Relaxed structures from a DFT study of an adlayer of atomic F on Ir(111)

They can include metastable forms and reference structures, such as a clean host or a free molecule. Learned potentials proposed many of the starting structures, and made any amorphous part.

A slab (F10Ir96), relaxed in rev-vdW-DF2 with the first 64 atoms held:
106
Lattice="10.9144 0 0 -5.4572 9.4522 0 0 0 27.5" pbc="T T F"
Ir 1.364 0.788 6
Ir 4.093 0.788 6
Ir 6.822 0.788 6
Ir 9.55 0.788 6
Ir 0 3.151 6
Ir 2.729 3.151 6
Ir 5.457 3.151 6
Ir 8.186 3.151 6
Ir -1.364 5.514 6
Ir 1.364 5.514 6
Ir 4.093 5.514 6
Ir 6.822 5.514 6
Ir -2.729 7.877 6
Ir 0 7.877 6
Ir 2.729 7.877 6
Ir 5.457 7.877 6
Ir 0 0 8.228
Ir 2.729 0 8.228
Ir 5.457 0 8.228
Ir 8.186 0 8.228
Ir -1.364 2.363 8.228
Ir 1.364 2.363 8.228
Ir 4.093 2.363 8.228
Ir 6.822 2.363 8.228
Ir -2.729 4.726 8.228
Ir 0 4.726 8.228
Ir 2.729 4.726 8.228
Ir 5.457 4.726 8.228
Ir -4.093 7.089 8.228
Ir -1.364 7.089 8.228
Ir 1.364 7.089 8.228
Ir 4.093 7.089 8.228
Ir 0 1.575 10.456
Ir 2.729 1.575 10.456
Ir 5.457 1.575 10.456
Ir 8.186 1.575 10.456
Ir -1.364 3.938 10.456
Ir 1.364 3.938 10.456
Ir 4.093 3.938 10.456
Ir 6.822 3.938 10.456
Ir -2.729 6.301 10.456
Ir 0 6.301 10.456
Ir 2.729 6.301 10.456
Ir 5.457 6.301 10.456
Ir -4.093 8.665 10.456
Ir -1.364 8.665 10.456
Ir 1.364 8.665 10.456
Ir 4.093 8.665 10.456
Ir 1.364 0.788 12.684
Ir 4.093 0.788 12.684
Ir 6.822 0.788 12.684
Ir 9.55 0.788 12.684
Ir 0 3.151 12.684
Ir 2.729 3.151 12.684
Ir 5.457 3.151 12.684
Ir 8.186 3.151 12.684
Ir -1.364 5.514 12.684
Ir 1.364 5.514 12.684
Ir 4.093 5.514 12.684
Ir 6.822 5.514 12.684
Ir -2.729 7.877 12.684
Ir 0 7.877 12.684
Ir 2.729 7.877 12.684
Ir 5.457 7.877 12.684
Ir 0.022 0.009 14.928
Ir 2.718 0.005 14.929
Ir 5.452 -0.001 14.859
Ir 8.199 0.001 14.856
Ir -1.338 2.375 14.933
Ir 4.083 2.37 14.93
Ir 6.827 2.39 14.889
Ir 2.729 4.701 14.936
Ir -1.37 7.061 14.926
Ir 1.353 7.067 14.889
Ir 4.115 7.072 14.892
Ir 1.368 2.361 14.971
Ir -2.724 4.723 14.961
Ir 0.008 4.72 14.966
Ir 5.462 4.725 14.956
Ir -4.084 7.084 14.956
Ir 5.501 1.518 17.045
Ir 8.166 1.518 17.047
Ir 2.728 6.349 17.045
Ir -1.302 8.681 17.045
Ir 1.38 8.679 17.049
Ir 4.033 8.671 17.044
Ir -0.025 1.546 17.114
Ir 2.783 1.546 17.113
Ir -1.364 3.915 17.113
Ir 1.385 3.949 17.118
Ir 4.104 3.931 17.107
Ir 6.824 3.889 17.103
Ir -2.713 6.314 17.105
Ir 0.035 6.342 17.109
Ir 5.422 6.325 17.1
Ir -4.087 8.665 17.102
F -0.068 1.512 19.02
F 2.827 1.516 19.02
F 6.821 3.824 19.011
F -1.37 3.9 19.009
F 4.108 3.931 19.01
F 1.401 3.968 19.014
F -2.7 6.331 19.002
F 0.075 6.411 19.027
F 5.353 6.362 19.009
F -4.084 8.663 19.006

A slab (F10Ir96), relaxed in rev-vdW-DF2 with the first 64 atoms held:
106
Lattice="10.9144 0 0 -5.4572 9.4522 0 0 0 27.5" pbc="T T F"
Ir 1.364 0.788 6
Ir 4.093 0.788 6
Ir 6.822 0.788 6
Ir 9.55 0.788 6
Ir 0 3.151 6
Ir 2.729 3.151 6
Ir 5.457 3.151 6
Ir 8.186 3.151 6
Ir -1.364 5.514 6
Ir 1.364 5.514 6
Ir 4.093 5.514 6
Ir 6.822 5.514 6
Ir -2.729 7.877 6
Ir 0 7.877 6
Ir 2.729 7.877 6
Ir 5.457 7.877 6
Ir 0 0 8.228
Ir 2.729 0 8.228
Ir 5.457 0 8.228
Ir 8.186 0 8.228
Ir -1.364 2.363 8.228
Ir 1.364 2.363 8.228
Ir 4.093 2.363 8.228
Ir 6.822 2.363 8.228
Ir -2.729 4.726 8.228
Ir 0 4.726 8.228
Ir 2.729 4.726 8.228
Ir 5.457 4.726 8.228
Ir -4.093 7.089 8.228
Ir -1.364 7.089 8.228
Ir 1.364 7.089 8.228
Ir 4.093 7.089 8.228
Ir 0 1.575 10.456
Ir 2.729 1.575 10.456
Ir 5.457 1.575 10.456
Ir 8.186 1.575 10.456
Ir -1.364 3.938 10.456
Ir 1.364 3.938 10.456
Ir 4.093 3.938 10.456
Ir 6.822 3.938 10.456
Ir -2.729 6.301 10.456
Ir 0 6.301 10.456
Ir 2.729 6.301 10.456
Ir 5.457 6.301 10.456
Ir -4.093 8.665 10.456
Ir -1.364 8.665 10.456
Ir 1.364 8.665 10.456
Ir 4.093 8.665 10.456
Ir 1.364 0.788 12.684
Ir 4.093 0.788 12.684
Ir 6.822 0.788 12.684
Ir 9.55 0.788 12.684
Ir 0 3.151 12.684
Ir 2.729 3.151 12.684
Ir 5.457 3.151 12.684
Ir 8.186 3.151 12.684
Ir -1.364 5.514 12.684
Ir 1.364 5.514 12.684
Ir 4.093 5.514 12.684
Ir 6.822 5.514 12.684
Ir -2.729 7.877 12.684
Ir 0 7.877 12.684
Ir 2.729 7.877 12.684
Ir 5.457 7.877 12.684
Ir 0.006 0.01 14.856
Ir 2.756 0.01 14.928
Ir 8.171 0.009 14.927
Ir 1.386 2.371 14.928
Ir 9.539 2.371 14.926
Ir 2.733 4.704 14.928
Ir 5.463 4.697 14.928
Ir 8.191 4.706 14.926
Ir -4.078 7.081 14.855
Ir -1.345 7.095 14.927
Ir 1.352 7.095 14.926
Ir 4.087 7.079 14.856
Ir 5.463 0.004 14.973
Ir 4.105 2.356 14.974
Ir 6.821 2.356 14.973
Ir 0.006 4.723 14.951
Ir 0.01 1.511 17.042
Ir -2.783 6.333 17.041
Ir 2.789 6.325 17.042
Ir 5.463 6.345 17.049
Ir -4.128 8.638 17.049
Ir 4.147 8.633 17.049
Ir 2.702 1.548 17.114
Ir 8.236 1.544 17.11
Ir 5.468 1.569 17.125
Ir -1.361 3.934 17.096
Ir 1.373 3.934 17.1
Ir 4.103 3.976 17.114
Ir 6.828 3.977 17.114
Ir 0.005 6.301 17.096
Ir -1.394 8.639 17.114
Ir 1.417 8.637 17.11
F 2.651 1.523 19.021
F 8.292 1.524 19.017
F 5.473 1.567 19.014
F -1.358 3.937 19
F 1.373 3.934 19.003
F 4.099 4.033 19.021
F 6.842 4.033 19.021
F 0.006 6.297 19
F -1.436 8.6 19.021
F 1.462 8.599 19.017

A slab (F12Ir96), relaxed in rev-vdW-DF2 with the first 64 atoms held:
108
Lattice="10.9144 0 0 -5.4572 9.4522 0 0 0 27.5" pbc="T T F"
Ir 1.364 0.788 6
Ir 4.093 0.788 6
Ir 6.822 0.788 6
Ir 9.55 0.788 6
Ir 0 3.151 6
Ir 2.729 3.151 6
Ir 5.457 3.151 6
Ir 8.186 3.151 6
Ir -1.364 5.514 6
Ir 1.364 5.514 6
Ir 4.093 5.514 6
Ir 6.822 5.514 6
Ir -2.729 7.877 6
Ir 0 7.877 6
Ir 2.729 7.877 6
Ir 5.457 7.877 6
Ir 0 0 8.228
Ir 2.729 0 8.228
Ir 5.457 0 8.228
Ir 8.186 0 8.228
Ir -1.364 2.363 8.228
Ir 1.364 2.363 8.228
Ir 4.093 2.363 8.228
Ir 6.822 2.363 8.228
Ir -2.729 4.726 8.228
Ir 0 4.726 8.228
Ir 2.729 4.726 8.228
Ir 5.457 4.726 8.228
Ir -4.093 7.089 8.228
Ir -1.364 7.089 8.228
Ir 1.364 7.089 8.228
Ir 4.093 7.089 8.228
Ir 0 1.575 10.456
Ir 2.729 1.575 10.456
Ir 5.457 1.575 10.456
Ir 8.186 1.575 10.456
Ir -1.364 3.938 10.456
Ir 1.364 3.938 10.456
Ir 4.093 3.938 10.456
Ir 6.822 3.938 10.456
Ir -2.729 6.301 10.456
Ir 0 6.301 10.456
Ir 2.729 6.301 10.456
Ir 5.457 6.301 10.456
Ir -4.093 8.665 10.456
Ir -1.364 8.665 10.456
Ir 1.364 8.665 10.456
Ir 4.093 8.665 10.456
Ir 1.364 0.788 12.684
Ir 4.093 0.788 12.684
Ir 6.822 0.788 12.684
Ir 9.55 0.788 12.684
Ir 0 3.151 12.684
Ir 2.729 3.151 12.684
Ir 5.457 3.151 12.684
Ir 8.186 3.151 12.684
Ir -1.364 5.514 12.684
Ir 1.364 5.514 12.684
Ir 4.093 5.514 12.684
Ir 6.822 5.514 12.684
Ir -2.729 7.877 12.684
Ir 0 7.877 12.684
Ir 2.729 7.877 12.684
Ir 5.457 7.877 12.684
Ir 1.37 7.086 14.849
Ir 2.711 0.011 14.924
Ir 5.457 0.024 14.88
Ir 8.212 0.015 14.918
Ir 0.001 4.696 14.918
Ir 2.735 4.7 14.916
Ir -1.385 7.078 14.88
Ir 4.119 7.098 14.917
Ir 0.005 0 14.96
Ir -1.359 2.36 14.958
Ir 1.367 2.359 14.96
Ir 4.098 2.362 14.952
Ir 6.829 2.366 14.951
Ir 5.46 4.725 14.951
Ir 8.187 4.719 14.951
Ir -4.089 7.086 14.951
Ir 0.033 6.342 17.037
Ir 2.68 6.33 17.032
Ir -1.31 8.634 17.031
Ir 1.346 8.616 17.037
Ir 5.466 1.526 17.099
Ir 8.18 1.55 17.101
Ir 0.01 1.57 17.108
Ir 2.752 1.551 17.103
Ir 6.824 3.938 17.096
Ir -1.344 3.957 17.101
Ir 1.368 3.979 17.105
Ir 4.079 3.954 17.094
Ir -2.68 6.32 17.098
Ir 5.438 6.307 17.094
Ir 4.06 8.642 17.105
Ir -4.06 8.657 17.103
F 2.761 1.538 18.999
F 5.465 1.455 19.005
F 8.173 1.53 18.997
F 0.013 1.568 18.997
F 6.826 3.936 18.986
F -1.331 3.972 18.997
F 1.377 4.041 19.01
F 4.074 3.966 18.991
F 5.425 6.302 18.991
F -2.618 6.355 19.005
F 4.012 8.602 19.01
F -4.043 8.653 18.999

A slab (F12Ir96), relaxed in rev-vdW-DF2 with the first 64 atoms held:
108
Lattice="10.9144 0 0 -5.4572 9.4522 0 0 0 27.5" pbc="T T F"
Ir 1.364 0.788 6
Ir 4.093 0.788 6
Ir 6.822 0.788 6
Ir 9.55 0.788 6
Ir 0 3.151 6
Ir 2.729 3.151 6
Ir 5.457 3.151 6
Ir 8.186 3.151 6
Ir -1.364 5.514 6
Ir 1.364 5.514 6
Ir 4.093 5.514 6
Ir 6.822 5.514 6
Ir -2.729 7.877 6
Ir 0 7.877 6
Ir 2.729 7.877 6
Ir 5.457 7.877 6
Ir 0 0 8.228
Ir 2.729 0 8.228
Ir 5.457 0 8.228
Ir 8.186 0 8.228
Ir -1.364 2.363 8.228
Ir 1.364 2.363 8.228
Ir 4.093 2.363 8.228
Ir 6.822 2.363 8.228
Ir -2.729 4.726 8.228
Ir 0 4.726 8.228
Ir 2.729 4.726 8.228
Ir 5.457 4.726 8.228
Ir -4.093 7.089 8.228
Ir -1.364 7.089 8.228
Ir 1.364 7.089 8.228
Ir 4.093 7.089 8.228
Ir 0 1.575 10.456
Ir 2.729 1.575 10.456
Ir 5.457 1.575 10.456
Ir 8.186 1.575 10.456
Ir -1.364 3.938 10.456
Ir 1.364 3.938 10.456
Ir 4.093 3.938 10.456
Ir 6.822 3.938 10.456
Ir -2.729 6.301 10.456
Ir 0 6.301 10.456
Ir 2.729 6.301 10.456
Ir 5.457 6.301 10.456
Ir -4.093 8.665 10.456
Ir -1.364 8.665 10.456
Ir 1.364 8.665 10.456
Ir 4.093 8.665 10.456
Ir 1.364 0.788 12.684
Ir 4.093 0.788 12.684
Ir 6.822 0.788 12.684
Ir 9.55 0.788 12.684
Ir 0 3.151 12.684
Ir 2.729 3.151 12.684
Ir 5.457 3.151 12.684
Ir 8.186 3.151 12.684
Ir -1.364 5.514 12.684
Ir 1.364 5.514 12.684
Ir 4.093 5.514 12.684
Ir 6.822 5.514 12.684
Ir -2.729 7.877 12.684
Ir 0 7.877 12.684
Ir 2.729 7.877 12.684
Ir 5.457 7.877 12.684
Ir 4.105 2.375 14.881
Ir -0.02 4.712 14.883
Ir 2.747 4.724 14.879
Ir -1.372 7.095 14.941
Ir 1.377 7.1 14.883
Ir -2.752 9.442 14.881
Ir 0.018 9.45 14.878
Ir 8.196 0.003 14.956
Ir 1.361 2.368 14.953
Ir 6.827 2.361 14.964
Ir 9.543 2.357 14.959
Ir 5.468 4.73 14.954
Ir 8.179 4.722 14.956
Ir 4.096 7.088 14.966
Ir 6.812 7.084 14.958
Ir 5.448 9.449 14.958
Ir 2.73 1.584 17.029
Ir 5.447 1.56 17.048
Ir -0.005 6.315 17.022
Ir -1.349 8.661 17.043
Ir 0.03 1.588 17.113
Ir 8.178 1.569 17.113
Ir 1.384 3.942 17.052
Ir 4.082 3.914 17.087
Ir 6.819 3.929 17.114
Ir -1.33 3.952 17.104
Ir -2.698 6.313 17.11
Ir 2.715 6.282 17.053
Ir 5.449 6.296 17.113
Ir 1.348 8.64 17.09
Ir -4.061 8.677 17.102
Ir 4.087 8.654 17.116
F 4.251 0.731 18.706
F 1.622 5.387 18.723
F 0.099 1.622 19.017
F 8.155 1.562 19.01
F 4.002 3.828 19.005
F 6.809 3.905 19.011
F -1.237 4.007 19.008
F 5.427 6.288 19.01
F -2.627 6.351 19.015
F 1.248 8.564 19.009
F 4.076 8.63 19.012
F -3.967 8.731 19.006

A slab (F12Ir96), relaxed in rev-vdW-DF2 with the first 64 atoms held:
108
Lattice="10.9144 0 0 -5.4572 9.4522 0 0 0 27.5" pbc="T T F"
Ir 1.364 0.788 6
Ir 4.093 0.788 6
Ir 6.822 0.788 6
Ir 9.55 0.788 6
Ir 0 3.151 6
Ir 2.729 3.151 6
Ir 5.457 3.151 6
Ir 8.186 3.151 6
Ir -1.364 5.514 6
Ir 1.364 5.514 6
Ir 4.093 5.514 6
Ir 6.822 5.514 6
Ir -2.729 7.877 6
Ir 0 7.877 6
Ir 2.729 7.877 6
Ir 5.457 7.877 6
Ir 0 0 8.228
Ir 2.729 0 8.228
Ir 5.457 0 8.228
Ir 8.186 0 8.228
Ir -1.364 2.363 8.228
Ir 1.364 2.363 8.228
Ir 4.093 2.363 8.228
Ir 6.822 2.363 8.228
Ir -2.729 4.726 8.228
Ir 0 4.726 8.228
Ir 2.729 4.726 8.228
Ir 5.457 4.726 8.228
Ir -4.093 7.089 8.228
Ir -1.364 7.089 8.228
Ir 1.364 7.089 8.228
Ir 4.093 7.089 8.228
Ir 0 1.575 10.456
Ir 2.729 1.575 10.456
Ir 5.457 1.575 10.456
Ir 8.186 1.575 10.456
Ir -1.364 3.938 10.456
Ir 1.364 3.938 10.456
Ir 4.093 3.938 10.456
Ir 6.822 3.938 10.456
Ir -2.729 6.301 10.456
Ir 0 6.301 10.456
Ir 2.729 6.301 10.456
Ir 5.457 6.301 10.456
Ir -4.093 8.665 10.456
Ir -1.364 8.665 10.456
Ir 1.364 8.665 10.456
Ir 4.093 8.665 10.456
Ir 1.364 0.788 12.684
Ir 4.093 0.788 12.684
Ir 6.822 0.788 12.684
Ir 9.55 0.788 12.684
Ir 0 3.151 12.684
Ir 2.729 3.151 12.684
Ir 5.457 3.151 12.684
Ir 8.186 3.151 12.684
Ir -1.364 5.514 12.684
Ir 1.364 5.514 12.684
Ir 4.093 5.514 12.684
Ir 6.822 5.514 12.684
Ir -2.729 7.877 12.684
Ir 0 7.877 12.684
Ir 2.729 7.877 12.684
Ir 5.457 7.877 12.684
Ir 0.005 0.018 14.884
Ir 2.754 0.006 14.924
Ir 8.167 0.01 14.921
Ir 4.099 2.341 14.925
Ir 1.372 2.365 14.947
Ir 2.713 4.725 14.917
Ir 5.475 4.705 14.889
Ir -4.066 7.082 14.883
Ir 4.08 7.077 14.881
Ir -1.362 2.368 14.953
Ir 6.828 2.362 14.954
Ir -2.718 4.719 14.951
Ir -0.003 4.723 14.958
Ir -1.353 7.087 14.956
Ir 1.362 7.09 14.953
Ir 0.007 9.444 14.96
Ir 4.112 3.962 17.04
Ir 5.45 6.322 17.038
Ir -4.127 8.639 17.038
Ir 4.139 8.632 17.035
Ir 0.011 1.53 17.1
Ir 2.734 1.57 17.102
Ir 5.456 1.591 17.105
Ir 8.204 1.552 17.1
Ir -1.366 3.934 17.104
Ir 1.395 3.936 17.098
Ir 6.79 3.963 17.102
Ir -2.766 6.318 17.098
Ir 0.008 6.301 17.104
Ir 2.785 6.297 17.1
Ir -1.384 8.662 17.106
Ir 1.401 8.656 17.104
F 0.015 1.449 19.007
F 8.211 1.541 18.997
F 2.741 1.573 19.004
F 5.446 1.607 19.002
F -1.366 3.932 18.994
F 1.423 3.935 18.996
F 6.721 3.999 19.009
F 0.011 6.3 18.994
F 2.88 6.294 19.018
F -2.833 6.359 19.006
F -1.401 8.664 19.001
F 1.425 8.654 19

A slab (F12Ir96), relaxed in rev-vdW-DF2 with the first 64 atoms held:
108
Lattice="10.9144 0 0 -5.4572 9.4522 0 0 0 27.5" pbc="T T F"
Ir 1.364 0.788 6
Ir 4.093 0.788 6
Ir 6.822 0.788 6
Ir 9.55 0.788 6
Ir 0 3.151 6
Ir 2.729 3.151 6
Ir 5.457 3.151 6
Ir 8.186 3.151 6
Ir -1.364 5.514 6
Ir 1.364 5.514 6
Ir 4.093 5.514 6
Ir 6.822 5.514 6
Ir -2.729 7.877 6
Ir 0 7.877 6
Ir 2.729 7.877 6
Ir 5.457 7.877 6
Ir 0 0 8.228
Ir 2.729 0 8.228
Ir 5.457 0 8.228
Ir 8.186 0 8.228
Ir -1.364 2.363 8.228
Ir 1.364 2.363 8.228
Ir 4.093 2.363 8.228
Ir 6.822 2.363 8.228
Ir -2.729 4.726 8.228
Ir 0 4.726 8.228
Ir 2.729 4.726 8.228
Ir 5.457 4.726 8.228
Ir -4.093 7.089 8.228
Ir -1.364 7.089 8.228
Ir 1.364 7.089 8.228
Ir 4.093 7.089 8.228
Ir 0 1.575 10.456
Ir 2.729 1.575 10.456
Ir 5.457 1.575 10.456
Ir 8.186 1.575 10.456
Ir -1.364 3.938 10.456
Ir 1.364 3.938 10.456
Ir 4.093 3.938 10.456
Ir 6.822 3.938 10.456
Ir -2.729 6.301 10.456
Ir 0 6.301 10.456
Ir 2.729 6.301 10.456
Ir 5.457 6.301 10.456
Ir -4.093 8.665 10.456
Ir -1.364 8.665 10.456
Ir 1.364 8.665 10.456
Ir 4.093 8.665 10.456
Ir 1.364 0.788 12.684
Ir 4.093 0.788 12.684
Ir 6.822 0.788 12.684
Ir 9.55 0.788 12.684
Ir 0 3.151 12.684
Ir 2.729 3.151 12.684
Ir 5.457 3.151 12.684
Ir 8.186 3.151 12.684
Ir -1.364 5.514 12.684
Ir 1.364 5.514 12.684
Ir 4.093 5.514 12.684
Ir 6.822 5.514 12.684
Ir -2.729 7.877 12.684
Ir 0 7.877 12.684
Ir 2.729 7.877 12.684
Ir 5.457 7.877 12.684
Ir 0.002 0.02 14.878
Ir 1.353 2.378 14.916
Ir 4.115 2.35 14.887
Ir 2.711 4.728 14.916
Ir 5.482 4.734 14.921
Ir -4.068 7.075 14.877
Ir 4.077 7.078 14.879
Ir -2.724 9.426 14.922
Ir 8.186 0 14.958
Ir -1.368 2.37 14.957
Ir 6.831 2.358 14.954
Ir -2.714 4.717 14.957
Ir -0.004 4.728 14.962
Ir -1.35 7.081 14.957
Ir 1.356 7.089 14.957
Ir 0.009 9.446 14.954
Ir 2.736 1.582 17.038
Ir 4.091 3.928 17.038
Ir 5.449 6.287 17.035
Ir -4.086 8.679 17.036
Ir 4.113 8.653 17.034
Ir 0.034 1.55 17.094
Ir 5.428 1.592 17.105
Ir 8.197 1.562 17.108
Ir -1.363 3.933 17.113
Ir 1.403 3.916 17.101
Ir 6.792 3.948 17.108
Ir -2.752 6.315 17.095
Ir 0.005 6.302 17.113
Ir 2.768 6.285 17.095
Ir -1.388 8.685 17.108
Ir 1.381 8.661 17.108
F 5.432 7.901 18.687
F 0.078 1.441 19.007
F 8.211 1.542 19.005
F 5.36 1.631 19.013
F -1.36 3.932 19.003
F 1.459 3.884 19.011
F 6.729 3.989 19.013
F 0.008 6.301 19.004
F 2.887 6.301 19.007
F -2.851 6.371 18.998
F -1.454 8.719 19.014
F 1.405 8.659 19.005

A slab (F14Ir96), relaxed in rev-vdW-DF2 with the first 64 atoms held:
110
Lattice="10.9144 0 0 -5.4572 9.4522 0 0 0 27.5" pbc="T T F"
Ir 1.364 0.788 6
Ir 4.093 0.788 6
Ir 6.822 0.788 6
Ir 9.55 0.788 6
Ir 0 3.151 6
Ir 2.729 3.151 6
Ir 5.457 3.151 6
Ir 8.186 3.151 6
Ir -1.364 5.514 6
Ir 1.364 5.514 6
Ir 4.093 5.514 6
Ir 6.822 5.514 6
Ir -2.729 7.877 6
Ir 0 7.877 6
Ir 2.729 7.877 6
Ir 5.457 7.877 6
Ir 0 0 8.228
Ir 2.729 0 8.228
Ir 5.457 0 8.228
Ir 8.186 0 8.228
Ir -1.364 2.363 8.228
Ir 1.364 2.363 8.228
Ir 4.093 2.363 8.228
Ir 6.822 2.363 8.228
Ir -2.729 4.726 8.228
Ir 0 4.726 8.228
Ir 2.729 4.726 8.228
Ir 5.457 4.726 8.228
Ir -4.093 7.089 8.228
Ir -1.364 7.089 8.228
Ir 1.364 7.089 8.228
Ir 4.093 7.089 8.228
Ir 0 1.575 10.456
Ir 2.729 1.575 10.456
Ir 5.457 1.575 10.456
Ir 8.186 1.575 10.456
Ir -1.364 3.938 10.456
Ir 1.364 3.938 10.456
Ir 4.093 3.938 10.456
Ir 6.822 3.938 10.456
Ir -2.729 6.301 10.456
Ir 0 6.301 10.456
Ir 2.729 6.301 10.456
Ir 5.457 6.301 10.456
Ir -4.093 8.665 10.456
Ir -1.364 8.665 10.456
Ir 1.364 8.665 10.456
Ir 4.093 8.665 10.456
Ir 1.364 0.788 12.684
Ir 4.093 0.788 12.684
Ir 6.822 0.788 12.684
Ir 9.55 0.788 12.684
Ir 0 3.151 12.684
Ir 2.729 3.151 12.684
Ir 5.457 3.151 12.684
Ir 8.186 3.151 12.684
Ir -1.364 5.514 12.684
Ir 1.364 5.514 12.684
Ir 4.093 5.514 12.684
Ir 6.822 5.514 12.684
Ir -2.729 7.877 12.684
Ir 0 7.877 12.684
Ir 2.729 7.877 12.684
Ir 5.457 7.877 12.684
Ir 4.078 2.348 14.874
Ir 6.845 2.349 14.874
Ir -1.352 2.359 14.947
Ir 1.359 2.358 14.946
Ir -2.721 4.724 14.949
Ir 2.729 4.726 14.945
Ir 5.462 4.746 14.874
Ir -4.087 7.095 14.947
Ir 4.094 7.096 14.946
Ir -2.731 9.444 14.947
Ir 0.005 9.447 14.95
Ir 2.739 9.444 14.947
Ir 0.004 4.724 14.952
Ir -1.359 7.086 14.951
Ir 1.368 7.087 14.952
Ir -5.452 9.449 14.954
Ir 5.461 1.585 17.034
Ir 4.109 3.929 17.025
Ir 6.815 3.931 17.034
Ir 0.005 1.577 17.102
Ir 2.761 1.584 17.09
Ir 8.167 1.587 17.084
Ir -1.373 3.933 17.102
Ir 1.389 3.932 17.099
Ir -2.73 6.285 17.101
Ir 0.008 6.297 17.103
Ir 2.747 6.283 17.099
Ir 5.466 6.269 17.09
Ir -4.085 8.66 17.1
Ir -1.351 8.674 17.101
Ir 1.365 8.675 17.102
Ir 4.094 8.66 17.102
F 5.492 3.13 18.692
F 0.008 1.575 18.991
F 2.859 1.642 18.992
F 8.068 1.644 18.986
F -1.395 3.928 18.997
F 1.418 3.928 18.994
F 5.465 6.155 18.992
F -2.744 6.259 18.996
F 0.011 6.295 18.992
F 2.764 6.261 18.994
F -4.083 8.659 18.99
F -1.335 8.699 18.996
F 1.358 8.697 18.997
F 4.097 8.658 18.991

A slab (F14Ir96), relaxed in rev-vdW-DF2 with the first 64 atoms held:
110
Lattice="10.9144 0 0 -5.4572 9.4522 0 0 0 27.5" pbc="T T F"
Ir 1.364 0.788 6
Ir 4.093 0.788 6
Ir 6.822 0.788 6
Ir 9.55 0.788 6
Ir 0 3.151 6
Ir 2.729 3.151 6
Ir 5.457 3.151 6
Ir 8.186 3.151 6
Ir -1.364 5.514 6
Ir 1.364 5.514 6
Ir 4.093 5.514 6
Ir 6.822 5.514 6
Ir -2.729 7.877 6
Ir 0 7.877 6
Ir 2.729 7.877 6
Ir 5.457 7.877 6
Ir 0 0 8.228
Ir 2.729 0 8.228
Ir 5.457 0 8.228
Ir 8.186 0 8.228
Ir -1.364 2.363 8.228
Ir 1.364 2.363 8.228
Ir 4.093 2.363 8.228
Ir 6.822 2.363 8.228
Ir -2.729 4.726 8.228
Ir 0 4.726 8.228
Ir 2.729 4.726 8.228
Ir 5.457 4.726 8.228
Ir -4.093 7.089 8.228
Ir -1.364 7.089 8.228
Ir 1.364 7.089 8.228
Ir 4.093 7.089 8.228
Ir 0 1.575 10.456
Ir 2.729 1.575 10.456
Ir 5.457 1.575 10.456
Ir 8.186 1.575 10.456
Ir -1.364 3.938 10.456
Ir 1.364 3.938 10.456
Ir 4.093 3.938 10.456
Ir 6.822 3.938 10.456
Ir -2.729 6.301 10.456
Ir 0 6.301 10.456
Ir 2.729 6.301 10.456
Ir 5.457 6.301 10.456
Ir -4.093 8.665 10.456
Ir -1.364 8.665 10.456
Ir 1.364 8.665 10.456
Ir 4.093 8.665 10.456
Ir 1.364 0.788 12.684
Ir 4.093 0.788 12.684
Ir 6.822 0.788 12.684
Ir 9.55 0.788 12.684
Ir 0 3.151 12.684
Ir 2.729 3.151 12.684
Ir 5.457 3.151 12.684
Ir 8.186 3.151 12.684
Ir -1.364 5.514 12.684
Ir 1.364 5.514 12.684
Ir 4.093 5.514 12.684
Ir 6.822 5.514 12.684
Ir -2.729 7.877 12.684
Ir 0 7.877 12.684
Ir 2.729 7.877 12.684
Ir 5.457 7.877 12.684
Ir 0.012 0.001 14.949
Ir 5.443 0.011 14.911
Ir 8.207 0.01 14.911
Ir -1.356 2.365 14.949
Ir 4.099 2.362 14.948
Ir 6.827 2.362 14.945
Ir 0.003 4.718 14.943
Ir 2.735 4.699 14.913
Ir 5.462 4.723 14.944
Ir -4.082 7.088 14.95
Ir -1.365 7.085 14.943
Ir 1.356 7.078 14.878
Ir 4.115 7.095 14.911
Ir 1.368 2.356 14.952
Ir -2.723 4.725 14.95
Ir -2.729 9.449 14.952
Ir 2.72 6.325 17.03
Ir 1.388 8.636 17.029
Ir 0.006 1.569 17.101
Ir 2.742 1.572 17.101
Ir 5.478 1.55 17.092
Ir 8.186 1.551 17.096
Ir -1.352 3.94 17.096
Ir 6.823 3.934 17.094
Ir 1.383 3.955 17.099
Ir 4.087 3.955 17.093
Ir -2.716 6.301 17.098
Ir 0.043 6.315 17.094
Ir 5.438 6.303 17.09
Ir 4.069 8.645 17.097
Ir -4.088 8.66 17.103
Ir -1.327 8.657 17.093
F 5.491 1.531 18.988
F 8.176 1.526 18.992
F 0.007 1.567 18.99
F 2.749 1.571 18.989
F -1.347 3.941 18.986
F 6.825 3.932 18.983
F 1.401 3.978 18.995
F 4.079 3.974 18.989
F -2.71 6.3 18.987
F 5.415 6.301 18.988
F 0.125 6.362 19.001
F 4.006 8.601 19.003
F -4.087 8.656 18.991
F -1.301 8.657 18.99
